Relaxed structures: Cr(110) on CaF2(110) (fluorite structure)

The metal film is strained to fit the substrate, and the learned potential PET-MAD placed it. DFT then relaxed the substrate's upper half and the film's two nearest planes, with the rest of the film rigid.

The substrate's slab alone (30 Ca and 60 F atoms), relaxed in r2SCAN+rVV10:
90
Lattice="7.6596 5.4162 0 -7.6596 10.8323 0 0 0 27.6051" pbc="T T F"
F -1.915 4.127 5.501
F 1.915 4.127 5.501
F 5.745 4.127 5.501
F -1.915 6.711 5.5
F 1.915 6.711 5.5
F 5.745 6.711 5.5
F -5.745 9.543 5.501
F -1.915 9.543 5.501
F 1.915 9.543 5.501
F -5.745 12.127 5.5
F -1.915 12.127 5.5
F 1.915 12.127 5.5
Ca 0 0.002 5.657
Ca -3.83 5.419 5.657
Ca 0 5.419 5.657
Ca 3.83 5.419 5.657
Ca -3.83 10.835 5.657
Ca 0 10.835 5.657
F 0 1.362 7.443
Ca -1.915 2.71 7.361
Ca 1.915 2.71 7.361
F 0 4.058 7.443
F 3.83 4.058 7.443
F -3.83 6.778 7.443
F 0 6.778 7.443
F 3.83 6.778 7.443
Ca -5.745 8.126 7.361
Ca -1.915 8.126 7.361
Ca 1.915 8.126 7.361
F -3.83 9.474 7.443
F 0 9.475 7.443
F 3.83 9.475 7.443
F -3.83 12.195 7.443
F 0 12.195 7.443
Ca -1.915 13.542 7.361
F 0 14.891 7.443
Ca 0 0 9.341
F 1.915 1.354 9.341
F -1.915 4.062 9.341
F 1.915 4.062 9.341
F 5.745 4.062 9.341
Ca -3.83 5.416 9.341
Ca 0 5.416 9.341
Ca 3.83 5.416 9.341
F -1.915 6.77 9.341
F 1.915 6.77 9.341
F 5.745 6.77 9.341
F -5.745 9.478 9.341
F -1.915 9.478 9.341
F 1.915 9.478 9.341
Ca -3.83 10.832 9.341
Ca 0 10.832 9.341
F -1.915 12.186 9.341
F 1.915 12.186 9.341
F 0 1.36 11.239
F 0 4.056 11.239
F 3.83 4.056 11.239
F -3.83 6.776 11.239
F 0 6.776 11.239
F 3.83 6.776 11.239
F -3.83 9.473 11.239
F 0 9.473 11.239
F 3.83 9.473 11.239
F -3.83 12.192 11.239
F 0 12.192 11.239
F 0 14.889 11.239
Ca -1.915 2.708 11.322
Ca 1.915 2.708 11.322
Ca -5.745 8.125 11.322
Ca -1.915 8.125 11.322
Ca 1.915 8.125 11.322
Ca -1.915 13.541 11.322
Ca 0 0.001 13.025
Ca -3.83 5.417 13.025
Ca 0 5.417 13.025
Ca 3.829 5.417 13.025
Ca -3.83 10.833 13.025
Ca 0 10.833 13.025
F -1.915 4.126 13.18
F 1.915 4.126 13.18
F 5.744 4.126 13.18
F -1.915 6.71 13.18
F 1.915 6.71 13.18
F 5.745 6.71 13.18
F -5.745 9.542 13.18
F -1.915 9.542 13.18
F 1.915 9.542 13.18
F -5.745 12.126 13.18
F -1.915 12.126 13.18
F 1.915 12.126 13.18

The strained film alone (88 Cr atoms), relaxed in r2SCAN+rVV10:
88
Lattice="7.6596 5.4162 0 -7.6596 10.8323 0 0 0 27.6051" pbc="T T F"
Cr -0.838 1.294 15.382
Cr 1.947 1.787 15.382
Cr 0.206 3.51 15.382
Cr 2.992 4.002 15.382
Cr 5.777 4.495 15.382
Cr -1.534 5.233 15.382
Cr 1.251 5.726 15.382
Cr 4.036 6.218 15.382
Cr -3.275 6.957 15.382
Cr -0.49 7.449 15.382
Cr 2.295 7.941 15.382
Cr 5.081 8.434 15.382
Cr -5.016 8.68 15.382
Cr -2.231 9.172 15.382
Cr 0.555 9.665 15.382
Cr 3.34 10.157 15.382
Cr -6.757 10.403 15.382
Cr -3.971 10.896 15.382
Cr -1.186 11.388 15.382
Cr 1.599 11.88 15.382
Cr -2.927 13.111 15.382
Cr -0.142 13.604 15.382
Cr 0.554 1.541 17.497
Cr -1.187 3.264 17.497
Cr 1.599 3.756 17.497
Cr 4.384 4.249 17.497
Cr -2.928 4.987 17.497
Cr -0.142 5.48 17.497
Cr 2.643 5.972 17.497
Cr 5.428 6.464 17.497
Cr -4.668 6.711 17.497
Cr -1.883 7.203 17.497
Cr 0.902 7.695 17.497
Cr 3.688 8.188 17.497
Cr -3.624 8.926 17.497
Cr -0.839 9.419 17.497
Cr 1.947 9.911 17.497
Cr -5.365 10.65 17.497
Cr -2.579 11.142 17.497
Cr 0.206 11.634 17.497
Cr -4.32 12.865 17.497
Cr -1.535 13.358 17.497
Cr 1.25 13.85 17.497
Cr -0.49 15.573 17.497
Cr -0.839 1.295 19.615
Cr 1.946 1.787 19.615
Cr 0.205 3.51 19.615
Cr 2.991 4.003 19.615
Cr 5.776 4.495 19.615
Cr -1.535 5.234 19.615
Cr 1.25 5.726 19.615
Cr 4.035 6.218 19.615
Cr -3.276 6.957 19.615
Cr -0.491 7.449 19.615
Cr 2.294 7.942 19.615
Cr 5.08 8.434 19.615
Cr -5.017 8.68 19.615
Cr -2.232 9.173 19.615
Cr 0.554 9.665 19.615
Cr 3.339 10.157 19.615
Cr -6.758 10.404 19.615
Cr -3.973 10.896 19.615
Cr -1.187 11.388 19.615
Cr 1.598 11.881 19.615
Cr -2.928 13.112 19.615
Cr -0.143 13.604 19.615
Cr 0.553 1.541 21.698
Cr -1.187 3.264 21.698
Cr 1.598 3.756 21.698
Cr 4.383 4.249 21.698
Cr -2.928 4.987 21.698
Cr -0.143 5.48 21.698
Cr 2.642 5.972 21.698
Cr 5.428 6.464 21.698
Cr -4.669 6.711 21.698
Cr -1.884 7.203 21.698
Cr 0.902 7.695 21.698
Cr 3.687 8.188 21.698
Cr -3.624 8.926 21.698
Cr -0.839 9.419 21.698
Cr 1.946 9.911 21.698
Cr -5.365 10.65 21.698
Cr -2.58 11.142 21.698
Cr 0.205 11.634 21.698
Cr -4.321 12.865 21.698
Cr -1.536 13.358 21.698
Cr 1.25 13.85 21.698
Cr -0.491 15.573 21.698
